Relaxed point defects in CdPt4S5 (I-4m2)

Each is one defect in a periodic cell, named by the atoms that it adds and removes. Nearby atoms may have rearranged, and its site needn't be the most stable one. Unless it was free, the lattice is the bulk crystal's, which may come from another functional.

One S vacancy (Cd9Pt36S44, charge -2), loosely relaxed in r2SCAN+rVV10:
89
Lattice="10.6506 0 0 0 10.6506 0 5.3253 5.3253 15.5015" pbc="T T T"
S 3.556 3.55 0.007
S 0.002 3.556 0.006
S 7.099 3.553 0.002
S 3.556 7.102 0.009
S 7.1 7.103 0.004
S 10.652 7.09 0.006
S 3.555 10.647 0.023
S 10.649 10.649 0.013
S 7.095 10.651 0.023
Pt 3.565 1.769 1.528
Pt 7.093 1.774 1.529
Pt 10.656 1.768 1.52
Pt 3.529 5.327 1.521
Pt 7.086 5.326 1.518
Pt 10.634 5.322 1.522
Pt 3.556 8.877 1.535
Pt 7.097 8.877 1.531
Pt 10.651 8.878 1.515
S 10.652 3.541 3.026
S 3.553 3.55 3.03
S 7.097 3.553 3.03
S 3.55 7.099 3.033
S 7.102 7.097 3.03
S 10.652 7.108 3.026
S 10.647 10.644 3.012
S 3.547 10.652 3.056
S 7.105 10.653 3.053
Pt 1.771 3.527 4.516
Pt 5.323 3.545 4.519
Pt 8.879 3.525 4.514
Pt 1.769 7.137 4.52
Pt 5.327 7.111 4.517
Pt 8.88 7.121 4.518
Pt 1.641 10.646 4.479
Pt 5.328 10.643 4.546
Pt 9.003 10.637 4.478
S 3.55 3.516 6.038
S 7.1 3.508 6.034
S 10.649 3.472 6.043
S 3.554 7.14 6.037
S 7.1 7.126 6.036
S 7.175 10.639 6.023
S 3.476 10.655 6.022
S 10.65 7.19 6.05
Cd 10.66 9.366 7.279
Cd 10.648 11.958 7.286
Cd 3.532 5.328 7.745
Cd 7.106 5.316 7.748
Cd 10.645 5.33 7.748
Cd 3.472 8.933 7.825
Cd 7.195 8.914 7.827
Cd 3.464 12.375 7.831
Cd 7.192 12.368 7.822
S 5.319 5.322 9.503
S 8.872 5.324 9.504
S 12.419 5.335 9.503
S 5.331 8.866 9.497
S 9.04 8.85 9.454
S 12.272 8.862 9.452
S 5.33 12.429 9.496
S 9.035 12.443 9.457
S 12.268 12.461 9.46
Pt 5.328 7.099 11.02
Pt 8.879 7.114 11.008
Pt 12.421 7.123 11.007
Pt 5.334 10.648 11.01
Pt 8.907 10.646 10.961
Pt 12.4 10.659 10.958
Pt 5.33 14.196 11.021
Pt 8.881 14.186 11.009
Pt 12.421 14.198 11.011
S 5.324 5.323 12.509
S 8.869 5.327 12.504
S 12.431 5.337 12.506
S 5.327 8.879 12.496
S 8.874 8.892 12.476
S 12.429 8.903 12.472
S 5.329 12.418 12.497
S 8.873 12.406 12.474
S 12.428 12.414 12.473
Pt 7.103 5.317 14.014
Pt 10.648 5.323 14.01
Pt 14.198 5.319 14.014
Pt 7.106 8.878 13.994
Pt 10.653 8.883 13.987
Pt 14.2 8.883 13.992
Pt 7.107 12.404 13.996
Pt 10.652 12.412 13.987
Pt 14.199 12.403 13.992

One S vacancy (Cd9Pt36S44, charge -1, atomic moments summing to 0.8 μB), loosely relaxed in r2SCAN+rVV10:
89
Lattice="10.6506 0 0 0 10.6506 0 5.3253 5.3253 15.5015" pbc="T T T"
S 3.557 3.545 0.007
S 7.098 3.545 0.004
S 10.652 3.549 0.01
S 0.002 7.102 0.009
S 3.558 7.111 0.007
S 7.098 7.111 0.005
S 3.546 10.652 0.022
S 7.101 10.653 0.023
S 10.652 10.653 0.019
Pt 3.538 1.772 1.535
Pt 7.106 1.774 1.534
Pt 10.647 1.771 1.534
Pt 3.54 5.328 1.516
Pt 7.093 5.326 1.514
Pt 10.644 5.326 1.522
Pt 3.538 8.88 1.537
Pt 7.11 8.879 1.535
Pt 10.643 8.882 1.529
S 10.652 3.549 3.026
S 3.547 3.556 3.026
S 7.106 3.556 3.025
S 3.546 7.099 3.027
S 7.107 7.097 3.025
S 10.654 7.105 3.025
S 10.652 10.648 3.05
S 3.526 10.653 3.066
S 7.127 10.653 3.063
Pt 1.771 3.537 4.514
Pt 5.325 3.536 4.506
Pt 8.88 3.542 4.512
Pt 1.771 7.106 4.516
Pt 5.327 7.104 4.506
Pt 8.882 7.115 4.513
Pt 1.666 10.643 4.545
Pt 5.327 10.639 4.549
Pt 8.985 10.646 4.544
S 3.555 3.517 6.027
S 7.097 3.511 6.025
S 10.65 3.488 6.041
S 3.558 7.128 6.027
S 7.099 7.121 6.026
S 10.652 7.167 6.043
S 3.509 10.647 6.045
S 7.146 10.639 6.045
Cd 10.664 9.342 7.243
Cd 10.647 11.977 7.263
Cd 3.544 5.322 7.745
Cd 7.091 5.314 7.743
Cd 10.642 5.327 7.756
Cd 3.494 8.892 7.828
Cd 7.181 8.883 7.829
Cd 3.482 12.401 7.828
Cd 7.167 12.395 7.826
S 9.046 8.868 9.439
S 12.273 8.88 9.435
S 9.032 12.429 9.439
S 12.268 12.442 9.442
S 5.32 5.326 9.508
S 8.866 5.324 9.494
S 12.421 5.334 9.494
S 5.335 8.872 9.51
S 5.325 12.43 9.51
Pt 5.328 7.101 11.024
Pt 8.892 7.111 10.994
Pt 12.408 7.12 10.993
Pt 8.898 10.648 10.958
Pt 5.328 10.65 11.022
Pt 12.402 10.659 10.957
Pt 5.321 14.2 11.025
Pt 8.889 14.188 10.994
Pt 12.403 14.199 10.997
S 5.322 5.326 12.51
S 8.873 5.326 12.493
S 12.428 5.336 12.495
S 5.328 8.877 12.502
S 8.876 8.889 12.47
S 12.427 8.898 12.469
S 5.328 12.425 12.503
S 8.876 12.411 12.47
S 12.428 12.418 12.47
Pt 7.102 5.317 14.007
Pt 10.649 5.32 14.009
Pt 14.198 5.321 14.011
Pt 7.107 8.862 13.996
Pt 10.652 8.866 13.986
Pt 14.199 8.865 13.993
Pt 7.107 12.422 13.996
Pt 10.653 12.422 13.985
Pt 14.198 12.427 13.994

One Cd vacancy (Cd8Pt36S45, charge -2), relaxed in r2SCAN+rVV10:
89
Lattice="10.6506 0 0 0 10.6506 0 5.3253 5.3253 15.5015" pbc="T T T"
S 7.095 0.009 -0.002
S 10.652 0.006 0.008
S 0.004 3.546 0.009
Pt 3.557 1.776 1.516
Pt 7.082 1.776 1.517
Pt 10.644 1.775 1.526
Pt 3.555 5.325 1.504
Pt 7.085 5.326 1.502
Pt 10.647 5.325 1.511
Pt 3.553 8.877 1.502
Pt 7.085 8.877 1.501
Pt 10.645 8.877 1.511
S 3.558 3.56 3.021
S 7.1 3.561 3.02
S 10.653 3.562 3.025
S 3.552 7.101 3.008
S 7.101 7.101 3.008
S 10.651 7.101 3.017
S 3.554 10.641 3.02
S 7.098 10.64 3.02
S 10.653 10.639 3.025
Pt 5.328 3.546 4.511
Pt 1.762 3.563 4.504
Pt 8.894 3.561 4.505
Pt 1.768 7.101 4.5
Pt 5.326 7.102 4.495
Pt 8.882 7.103 4.5
Pt 1.76 10.644 4.507
Pt 8.891 10.646 4.503
Pt 5.326 10.658 4.509
S 10.655 3.302 6.016
S 3.544 3.511 6.022
S 7.113 3.51 6.023
S 3.552 7.096 6.01
S 7.1 7.095 6.01
S 10.651 7.096 6.049
S 3.543 10.682 6.023
S 7.11 10.681 6.022
S 10.651 10.889 6.019
Cd 10.642 5.111 7.652
Cd 3.519 5.299 7.749
Cd 7.114 5.298 7.75
Cd 3.523 8.893 7.749
Cd 7.117 8.893 7.749
Cd 10.645 9.08 7.652
Cd 3.336 12.422 7.844
Cd 7.305 12.42 7.846
S 5.32 12.427 9.448
S 5.318 5.329 9.489
S 8.905 5.319 9.475
S 12.382 5.321 9.475
S 5.32 8.875 9.488
S 8.906 8.886 9.475
S 12.385 8.888 9.475
S 9.116 12.428 9.479
S 12.178 12.43 9.48
Pt 5.324 7.102 11.006
Pt 8.881 7.102 10.988
Pt 12.42 7.104 10.989
Pt 5.329 10.659 10.995
Pt 8.867 10.667 10.992
Pt 12.437 10.67 10.993
Pt 5.331 14.195 10.997
Pt 8.871 14.187 10.993
Pt 12.441 14.188 10.991
S 5.326 5.326 12.49
S 8.866 5.331 12.477
S 12.436 5.331 12.476
S 5.327 8.88 12.49
S 8.868 8.875 12.478
S 12.437 8.876 12.478
S 5.326 12.427 12.48
S 8.866 12.427 12.472
S 12.437 12.43 12.473
Pt 7.102 5.327 13.996
Pt 10.652 5.332 13.981
Pt 14.2 5.332 13.995
Pt 7.104 8.858 13.996
Pt 10.653 8.856 13.983
Pt 14.202 8.859 13.996
Pt 7.103 12.417 13.985
Pt 10.651 12.419 13.972
Pt 14.201 12.42 13.985
S 8.885 5.333 15.499
S 8.886 8.871 15.5
S 12.422 8.87 15.5
S 5.327 12.427 15.499
S 8.882 12.427 15.49
S 12.423 12.428 15.488

One Cd vacancy (Cd8Pt36S45, charge -1, atomic moments summing to 0.8 μB), loosely relaxed in r2SCAN+rVV10:
89
Lattice="10.6506 0 0 0 10.6506 0 5.3253 5.3253 15.5015" pbc="T T T"
S 0.004 0.001 0.001
S 0.004 3.555 0.002
Pt 3.557 1.778 1.513
Pt 7.084 1.778 1.512
Pt 10.647 1.778 1.509
Pt 3.553 5.328 1.505
Pt 7.086 5.327 1.505
Pt 10.645 5.328 1.512
Pt 3.553 8.878 1.506
Pt 7.085 8.878 1.507
Pt 10.645 8.878 1.512
S 3.554 3.56 3.02
S 7.099 3.559 3.019
S 10.653 3.553 3.014
S 3.548 7.102 3.011
S 7.105 7.103 3.011
S 10.652 7.103 3.017
S 3.556 10.646 3.02
S 7.101 10.647 3.02
S 10.654 10.653 3.014
Pt 1.758 3.533 4.506
Pt 5.326 3.533 4.508
Pt 8.896 3.528 4.504
Pt 1.767 7.098 4.505
Pt 5.326 7.096 4.493
Pt 8.884 7.095 4.504
Pt 1.759 10.666 4.506
Pt 5.328 10.661 4.509
Pt 8.897 10.661 4.505
S 10.652 3.293 6.008
S 3.542 3.511 6.022
S 7.112 3.507 6.02
S 3.553 7.095 6.01
S 7.1 7.092 6.009
S 10.651 7.097 6.047
S 3.543 10.681 6.022
S 7.115 10.679 6.022
S 10.654 10.903 6.009
Cd 10.642 5.117 7.661
Cd 3.525 5.302 7.749
Cd 7.112 5.298 7.748
Cd 3.523 8.888 7.749
Cd 7.11 8.884 7.749
Cd 10.644 9.078 7.659
Cd 3.338 12.419 7.838
Cd 7.305 12.419 7.84
S 5.322 12.428 9.45
S 5.32 5.33 9.487
S 8.905 5.32 9.476
S 12.385 5.318 9.477
S 5.318 8.876 9.488
S 8.904 8.89 9.476
S 12.384 8.888 9.478
S 9.133 12.43 9.489
S 12.162 12.428 9.492
Pt 5.324 7.103 11.004
Pt 8.888 7.104 10.989
Pt 12.411 7.102 10.99
Pt 5.324 10.661 10.992
Pt 8.891 10.673 10.992
Pt 12.404 10.672 10.993
Pt 5.324 14.195 10.991
Pt 8.892 14.185 10.991
Pt 12.405 14.185 10.993
S 5.328 5.325 12.486
S 8.871 5.332 12.477
S 12.435 5.331 12.479
S 5.328 8.881 12.486
S 8.871 8.877 12.478
S 12.435 8.875 12.478
S 5.328 12.429 12.48
S 8.877 12.43 12.483
S 12.429 12.429 12.484
Pt 7.104 5.328 13.991
Pt 10.653 5.33 13.986
Pt 14.204 5.327 13.992
Pt 7.103 8.859 13.991
Pt 10.653 8.859 13.985
Pt 14.203 8.86 13.992
Pt 7.103 12.418 13.985
Pt 10.653 12.419 13.988
Pt 14.204 12.419 13.986
S 8.882 5.332 15.5
S 12.426 5.332 15.5
S 8.882 8.875 15.499
S 12.425 8.875 15.499
S 5.329 12.429 15.5
S 8.876 12.43 15.496
S 12.431 12.43 15.496

One Pt vacancy (Cd9Pt35S45, charge -2), relaxed in r2SCAN+rVV10:
89
Lattice="10.6506 0 0 0 10.6506 0 5.3253 5.3253 15.5015" pbc="T T T"
S 3.559 7.1 0.001
S 7.094 7.098 0.001
Pt 3.578 1.773 1.499
Pt 7.075 1.772 1.498
Pt 10.652 1.775 1.476
Pt 3.571 5.324 1.511
Pt 7.08 5.322 1.511
Pt 10.652 5.328 1.501
Pt 3.573 8.875 1.511
Pt 7.081 8.872 1.512
Pt 10.649 8.875 1.504
S 3.559 3.544 3
S 7.091 3.542 3
S 10.651 3.542 2.982
S 3.556 7.099 3.021
S 7.093 7.096 3.022
S 10.649 7.1 3.013
S 3.557 10.653 3.002
S 7.09 10.651 3.001
S 10.649 10.659 2.985
Pt 1.774 3.542 4.47
Pt 5.324 3.542 4.492
Pt 8.875 3.539 4.469
Pt 1.776 7.1 4.502
Pt 5.323 7.096 4.515
Pt 8.871 7.098 4.502
Pt 1.773 10.659 4.473
Pt 5.323 10.651 4.492
Pt 8.873 10.655 4.472
S 7.118 3.543 5.991
S 3.53 3.557 5.991
S 10.65 3.555 5.984
S 3.541 7.098 6.034
S 7.106 7.084 6.034
S 10.649 7.1 6.008
S 3.531 10.639 5.993
S 7.115 10.627 5.993
S 10.648 10.643 5.987
Cd 3.579 12.425 7.742
Cd 7.058 12.409 7.743
Cd 10.644 12.425 7.731
Cd 3.659 5.297 7.794
Cd 6.975 5.28 7.794
Cd 10.643 5.323 7.757
Cd 3.661 8.899 7.797
Cd 6.97 8.883 7.794
Cd 10.64 8.876 7.759
S 8.856 5.331 9.484
S 12.43 5.332 9.484
S 8.852 8.872 9.484
S 12.429 8.873 9.484
S 5.318 12.432 9.5
S 8.867 12.426 9.472
S 12.422 12.428 9.472
S 5.318 5.416 9.57
S 5.317 8.793 9.576
Pt 8.874 7.101 11.006
Pt 12.425 7.102 11.006
Pt 5.322 10.634 11.019
Pt 8.886 10.65 10.992
Pt 12.413 10.652 10.992
Pt 5.324 14.23 11.02
Pt 8.886 14.202 10.991
Pt 12.413 14.204 10.992
S 8.866 5.311 12.484
S 12.437 5.313 12.486
S 5.324 5.352 12.496
S 5.326 8.859 12.497
S 8.864 8.891 12.486
S 12.435 8.892 12.484
S 5.326 12.431 12.483
S 8.876 12.427 12.481
S 12.426 12.428 12.481
Pt 7.091 5.267 13.996
Pt 10.651 5.318 13.981
Pt 14.211 5.266 13.999
Pt 7.091 8.942 13.999
Pt 10.651 8.894 13.98
Pt 14.21 8.944 13.995
Pt 7.101 12.431 13.993
Pt 10.651 12.429 13.986
Pt 14.203 12.429 13.992
S 5.324 8.9 15.483
S 8.887 8.881 15.496
S 12.417 8.88 15.495
S 5.327 12.428 15.496
S 5.328 15.952 15.484
S 8.885 15.968 15.495
S 12.416 15.966 15.496

One Pt vacancy (Cd9Pt35S45, charge -1, atomic moments summing to 0.8 μB), relaxed in r2SCAN+rVV10:
89
Lattice="10.6506 0 0 0 10.6506 0 5.3253 5.3253 15.5015" pbc="T T T"
S 3.559 7.101 0.003
S 7.095 7.101 0.002
Pt 3.569 1.774 1.499
Pt 7.076 1.774 1.497
Pt 10.646 1.776 1.475
Pt 3.562 5.325 1.511
Pt 7.077 5.324 1.51
Pt 10.648 5.33 1.503
Pt 3.565 8.875 1.512
Pt 7.083 8.874 1.513
Pt 10.642 8.876 1.506
S 3.559 3.545 3
S 7.091 3.544 2.999
S 10.651 3.543 2.981
S 3.556 7.1 3.021
S 7.094 7.098 3.022
S 10.65 7.102 3.014
S 3.558 10.654 3.002
S 7.089 10.655 3
S 10.65 10.662 2.984
Pt 1.774 3.54 4.469
Pt 5.324 3.54 4.49
Pt 8.875 3.533 4.468
Pt 1.778 7.101 4.501
Pt 5.324 7.095 4.514
Pt 8.872 7.098 4.502
Pt 1.773 10.659 4.471
Pt 5.323 10.654 4.492
Pt 8.873 10.658 4.469
S 7.117 3.542 5.988
S 3.532 3.552 5.988
S 10.649 3.555 5.98
S 3.543 7.096 6.032
S 7.105 7.086 6.03
S 10.652 7.101 6.007
S 3.531 10.639 5.991
S 7.117 10.632 5.989
S 10.647 10.645 5.983
Cd 3.572 12.42 7.737
Cd 7.057 12.409 7.738
Cd 10.643 12.427 7.726
Cd 3.659 5.291 7.782
Cd 6.985 5.281 7.783
Cd 10.647 5.322 7.752
Cd 3.665 8.897 7.786
Cd 6.973 8.886 7.781
Cd 10.641 8.877 7.755
S 8.861 5.333 9.493
S 12.434 5.336 9.493
S 8.853 8.872 9.494
S 12.432 8.873 9.492
S 5.317 12.434 9.507
S 8.866 12.426 9.477
S 12.419 12.429 9.477
S 5.322 5.407 9.562
S 5.322 8.794 9.573
Pt 8.88 7.103 11.01
Pt 12.422 7.103 11.009
Pt 5.334 10.63 11.007
Pt 8.886 10.652 10.992
Pt 12.411 10.653 10.992
Pt 5.317 14.233 11.012
Pt 8.884 14.203 10.989
Pt 12.414 14.205 10.99
S 5.323 5.333 12.51
S 8.872 5.311 12.487
S 12.432 5.311 12.49
S 5.327 8.881 12.51
S 8.868 8.895 12.49
S 12.429 8.895 12.487
S 5.326 12.43 12.48
S 8.877 12.43 12.483
S 12.424 12.43 12.482
Pt 7.094 5.266 13.995
Pt 10.651 5.31 13.987
Pt 14.209 5.262 14.001
Pt 7.092 8.94 14.001
Pt 10.65 8.886 13.986
Pt 14.207 8.936 13.996
Pt 7.101 12.421 13.993
Pt 10.651 12.42 13.99
Pt 14.203 12.422 13.993
S 5.323 8.904 15.487
S 8.886 8.883 15.498
S 12.417 8.884 15.496
S 5.326 12.43 15.499
S 5.328 15.952 15.487
S 8.884 15.967 15.497
S 12.417 15.966 15.498

One interstitial S atom (Cd9Pt36S46, charge -2), loosely relaxed in r2SCAN+rVV10:
91
Lattice="10.6506 0 0 0 10.6506 0 5.3253 5.3253 15.5015" pbc="T T T"
S 3.549 0.053 0.002
S 3.55 3.508 0.004
S 7.129 3.521 -0.001
Pt 3.542 8.895 1.448
Pt 3.541 1.78 1.534
Pt 7.128 1.772 1.523
Pt 10.614 1.776 1.523
Pt 3.539 5.313 1.453
Pt 7.135 5.317 1.48
Pt 10.61 5.321 1.478
Pt 7.14 8.878 1.479
Pt 10.609 8.882 1.479
S 3.552 7.107 2.857
S 7.122 7.097 2.936
S 10.642 7.101 2.935
S 3.549 3.571 3.012
S 7.106 3.558 3.014
S 10.645 3.562 3.015
S 3.546 10.636 3.009
S 7.103 10.635 3.013
S 10.643 10.64 3.014
Pt 1.801 7.109 4.31
Pt 5.308 7.103 4.304
Pt 8.882 7.097 4.394
Pt 1.773 3.557 4.498
Pt 5.325 3.559 4.498
Pt 8.874 3.566 4.505
Pt 1.77 10.644 4.497
Pt 5.322 10.644 4.497
Pt 8.872 10.63 4.504
S 6.978 7.078 5.785
S 10.782 7.096 5.793
S 3.556 7.106 5.875
S 7.101 3.524 6.019
S 10.649 3.536 6.02
S 3.55 3.558 6.011
S 3.547 10.649 6.01
S 7.097 10.642 6.018
S 10.646 10.654 6.019
Cd 10.638 5.323 7.747
Cd 3.534 5.406 7.699
S 8.853 7.091 7.745
Cd 3.525 8.806 7.7
Cd 7.068 8.853 7.744
Cd 3.553 12.429 7.749
Cd 7.091 5.302 7.753
Cd 10.623 8.873 7.753
Cd 7.181 12.404 7.795
Cd 10.579 12.421 7.794
S 5.302 5.328 9.476
S 12.422 5.325 9.477
S 5.293 8.878 9.478
S 12.413 8.875 9.478
S 5.333 12.429 9.486
S 12.422 12.425 9.488
S 8.88 12.432 9.621
S 8.867 5.204 9.707
S 8.848 9.009 9.705
Pt 5.344 7.102 10.99
Pt 12.41 7.099 10.992
Pt 12.418 10.65 11.001
Pt 5.333 10.653 10.999
Pt 5.34 14.204 10.999
Pt 12.425 14.201 11.001
Pt 8.875 7.107 11.101
Pt 8.881 10.678 11.187
Pt 8.885 14.186 11.189
S 5.335 5.335 12.481
S 12.412 5.332 12.483
S 5.335 8.872 12.481
S 12.413 8.869 12.482
S 5.348 12.428 12.485
S 12.413 12.426 12.488
S 8.875 5.348 12.56
S 8.876 8.866 12.56
S 8.886 12.431 12.638
Pt 14.2 5.35 13.973
Pt 7.095 5.362 14.015
Pt 10.655 5.358 14.017
Pt 7.095 8.832 14.016
Pt 10.657 8.825 14.017
Pt 14.2 8.835 13.973
Pt 7.093 12.418 14.041
Pt 10.672 12.414 14.048
Pt 14.208 12.415 13.964
S 12.453 5.352 15.499
S 15.948 5.356 15.498
S 15.949 8.849 15.498
S 8.88 12.429 15.499
S 12.48 12.423 15.494
S 15.939 12.427 15.492

One interstitial S atom (Cd9Pt36S46, charge -1, atomic moments summing to 0.9 μB), relaxed in r2SCAN+rVV10:
91
Lattice="10.6506 0 0 0 10.6506 0 5.3253 5.3253 15.5015" pbc="T T T"
S 3.74 6.98 0.013
S 0.022 10.547 0.015
S 3.605 10.519 0.022
Pt 7.21 5.235 1.436
Pt 3.588 1.626 1.526
Pt 7.157 1.699 1.516
Pt 10.681 1.654 1.528
Pt 3.637 5.164 1.484
Pt 10.794 5.196 1.469
Pt 3.643 8.73 1.528
Pt 7.157 8.809 1.469
Pt 10.758 8.752 1.501
S 7.217 7 2.88
S 10.882 6.953 2.946
S 3.566 3.411 3.005
S 10.698 3.45 3.009
S 7.144 3.506 2.99
S 3.658 6.918 2.98
S 3.547 10.51 3.036
S 10.651 10.529 3.028
S 7.091 10.582 3.02
Pt 9.037 7.147 4.297
Pt 5.481 7.003 4.407
Pt 1.81 3.489 4.502
Pt 5.347 3.584 4.47
Pt 8.918 3.625 4.485
Pt 1.94 7.002 4.476
Pt 1.761 10.592 4.52
Pt 5.315 10.651 4.519
Pt 8.865 10.656 4.518
S 7.272 7.786 5.526
S 7.103 3.929 5.946
S 10.76 7.178 5.911
S 3.585 3.532 6.017
S 10.68 3.674 6.026
S 3.724 7.041 6.002
S 3.541 10.63 6.028
S 10.633 10.742 6.028
S 7.081 10.937 6.043
S 7.723 7.218 7.408
Cd 2.997 5.307 7.672
Cd 10.081 5.494 7.685
Cd 3.346 8.799 7.714
Cd 10.393 8.912 7.71
Cd 7.174 12.822 7.741
Cd 3.603 12.401 7.767
Cd 10.653 12.547 7.762
Cd 6.432 5.187 7.999
Cd 6.868 9.569 8.098
S 11.971 5.355 9.477
S 12.233 8.899 9.462
S 5.366 12.466 9.507
S 8.898 12.462 9.541
S 12.442 12.451 9.48
S 8.485 5.257 9.598
S 5.04 8.901 9.576
S 8.778 8.998 9.618
S 4.708 5.339 9.658
Pt 8.791 7.116 11.024
Pt 12.35 7.122 10.974
Pt 5.358 10.681 11.038
Pt 12.472 10.672 10.987
Pt 12.404 14.239 10.98
Pt 5.273 7.116 11.052
Pt 9.004 10.695 11.099
Pt 5.279 14.227 11.053
Pt 8.907 14.222 11.08
S 5.369 5.339 12.532
S 8.901 5.355 12.524
S 12.446 5.358 12.473
S 5.447 8.9 12.51
S 8.986 8.878 12.519
S 12.526 8.883 12.467
S 5.537 12.449 12.501
S 12.598 12.461 12.467
S 9.066 12.466 12.553
Pt 7.14 5.273 14.026
Pt 10.687 5.315 13.999
Pt 14.232 5.313 13.993
Pt 7.212 8.812 14.005
Pt 10.765 8.785 13.989
Pt 14.312 8.805 13.976
Pt 7.295 12.398 14.018
Pt 10.848 12.398 14.001
Pt 14.397 12.418 13.968
S 5.416 8.733 15.495
S 8.987 8.711 15.498
S 12.541 8.759 15.477
S 5.497 12.324 15.485
S 12.622 12.364 15.463
S 12.468 15.926 15.496

One interstitial Cd atom (Cd10Pt36S45, charge +1, atomic moments summing to 0.9 μB), loosely relaxed in r2SCAN+rVV10:
91
Lattice="10.6506 0 0 0 10.6506 0 5.3253 5.3253 15.5015" pbc="T T T"
S 0.141 0.142 -0.001
S 0.033 3.552 0.022
S 3.552 3.552 -0.001
S 7.071 3.551 0.022
S 0.139 6.964 -0.001
Pt 3.542 1.781 1.512
Pt 3.543 5.321 1.511
Pt 3.542 8.877 1.489
Pt 6.777 8.876 1.544
Pt 10.966 8.877 1.548
Pt 7.028 1.806 1.56
Pt 10.708 1.808 1.561
Pt 7.031 5.293 1.56
Pt 10.709 5.296 1.559
S 3.551 3.551 3.026
S 3.55 7.098 3.011
S 7.05 7.097 3.018
S 10.701 7.096 3.021
S 3.551 10.655 3.012
S 7.052 10.653 3.02
S 10.703 10.656 3.021
S 7.102 3.549 3.068
S 10.651 3.552 3.068
Pt 1.78 3.549 4.523
Pt 5.321 3.548 4.522
Pt 8.876 3.547 4.539
Pt 1.784 7.089 4.511
Pt 5.316 7.089 4.509
Pt 8.875 7.132 4.464
Pt 8.876 10.605 4.466
Pt 1.784 10.66 4.511
Pt 5.317 10.66 4.51
S 3.551 3.549 6.03
S 7.091 3.544 6.031
S 10.662 3.546 6.031
S 3.552 7.093 6.026
S 7.111 7.092 5.987
S 10.639 7.093 5.987
S 7.112 10.645 5.987
S 10.639 10.647 5.988
S 3.552 10.653 6.026
Cd 7.084 5.33 7.749
Cd 10.655 5.332 7.75
Cd 3.544 8.874 7.749
Cd 7.094 8.868 7.731
Cd 10.645 8.869 7.73
Cd 7.083 12.41 7.749
Cd 10.655 12.411 7.749
Cd 3.543 5.326 7.769
Cd 3.542 12.424 7.768
S 5.32 5.316 9.512
S 8.869 5.337 9.468
S 12.417 5.317 9.512
S 5.324 8.879 9.473
S 8.87 8.877 9.469
S 12.414 8.879 9.473
S 5.319 12.439 9.512
S 8.868 12.417 9.467
S 12.417 12.439 9.512
Pt 5.335 7.112 10.988
Pt 8.873 7.106 10.977
Pt 12.414 7.112 10.989
Pt 5.333 10.644 10.99
Pt 8.872 10.648 10.976
Pt 12.413 10.644 10.99
Pt 5.283 14.203 11.034
Pt 8.874 14.202 10.96
Pt 12.461 14.203 11.033
S 8.877 5.327 12.431
S 8.874 12.429 12.431
S 5.33 5.38 12.479
S 12.423 5.378 12.478
S 5.33 8.877 12.488
S 8.876 8.878 12.472
S 12.423 8.878 12.488
S 5.329 12.378 12.479
S 12.421 12.379 12.479
Pt 7.134 5.384 13.94
Pt 10.621 5.384 13.939
Pt 7.131 12.358 13.94
Pt 10.619 12.354 13.939
Pt 14.202 5.65 13.952
Pt 7.107 8.869 13.987
Pt 10.646 8.866 13.987
Pt 14.202 8.877 14.011
Pt 14.2 12.105 13.953
S 8.878 5.358 15.478
S 12.288 5.466 15.5
S 12.287 12.287 15.5
S 8.877 12.397 15.477
Cd 14.202 14.204 15.497

One interstitial Pt atom (Cd9Pt37S45, charge +2), loosely relaxed in r2SCAN+rVV10:
91
Lattice="10.6506 0 0 0 10.6506 0 5.3253 5.3253 15.5015" pbc="T T T"
Pt 7.117 1.787 1.444
Pt 7.11 5.317 1.443
Pt 3.567 1.78 1.477
Pt 10.649 1.774 1.48
Pt 3.556 5.327 1.475
Pt 10.642 5.322 1.483
Pt 3.586 8.877 1.497
Pt 7.037 8.877 1.502
Pt 10.621 8.872 1.485
S 7.075 7.035 2.947
S 7.074 10.72 2.948
S 10.656 3.547 2.978
S 3.545 3.554 2.971
S 7.122 3.553 2.954
S 3.497 7.086 2.971
S 10.622 7.098 2.968
S 10.624 10.649 2.966
S 3.498 10.671 2.97
Pt 5.275 6.776 4.436
Pt 8.842 6.994 4.442
Pt 1.73 7.072 4.449
Pt 1.73 10.674 4.45
Pt 8.844 10.749 4.44
Pt 5.274 10.97 4.438
Pt 1.78 3.546 4.461
Pt 8.885 3.546 4.463
Pt 5.337 3.556 4.455
Pt 6.246 8.874 5.658
S 7.114 6.841 5.945
S 7.116 10.911 5.948
S 3.558 3.549 5.973
S 10.658 3.537 5.97
S 7.106 3.556 5.976
S 3.488 6.99 5.96
S 10.613 7.07 5.957
S 10.612 10.653 5.957
S 3.488 10.755 5.961
Cd 3.803 8.872 7.578
Cd 10.64 5.311 7.713
Cd 10.886 8.858 7.67
Cd 10.629 12.409 7.713
Cd 3.474 5.28 7.769
Cd 3.462 12.466 7.766
Cd 7.07 5.214 7.917
Cd 7.053 12.555 7.914
Cd 7.284 8.914 8.104
S 12.627 8.88 9.425
S 5.235 5.325 9.53
S 8.921 5.329 9.517
S 12.374 5.322 9.497
S 9.187 8.88 9.545
S 5.223 12.42 9.529
S 8.908 12.432 9.514
S 12.364 12.439 9.497
S 5.323 8.87 9.558
Pt 5.326 7.094 11.043
Pt 8.922 7.105 11.024
Pt 12.468 7.112 10.972
Pt 5.322 10.648 11.04
Pt 12.466 10.647 10.971
Pt 8.925 10.655 11.024
Pt 5.292 14.197 11.032
Pt 8.889 14.205 11.022
Pt 12.398 14.205 11.006
S 5.334 5.316 12.509
S 8.867 5.327 12.498
S 12.426 5.342 12.474
S 5.37 8.874 12.508
S 8.904 8.881 12.494
S 12.473 8.88 12.451
S 5.329 12.428 12.507
S 8.866 12.432 12.496
S 12.424 12.417 12.474
Pt 7.103 5.297 14.001
Pt 10.652 5.318 13.977
Pt 14.201 5.307 13.983
Pt 7.139 8.867 13.992
Pt 10.691 8.87 13.955
Pt 14.239 8.868 13.968
Pt 7.1 12.436 13.997
Pt 10.65 12.418 13.977
Pt 14.198 12.437 13.983
S 12.458 8.878 15.444
S 8.893 5.32 15.487
S 5.352 8.875 15.484
S 8.926 8.879 15.474
S 8.889 12.438 15.485
S 12.42 12.444 15.475
S 15.97 12.43 15.487
S 12.422 15.963 15.476
S 15.97 15.967 15.488
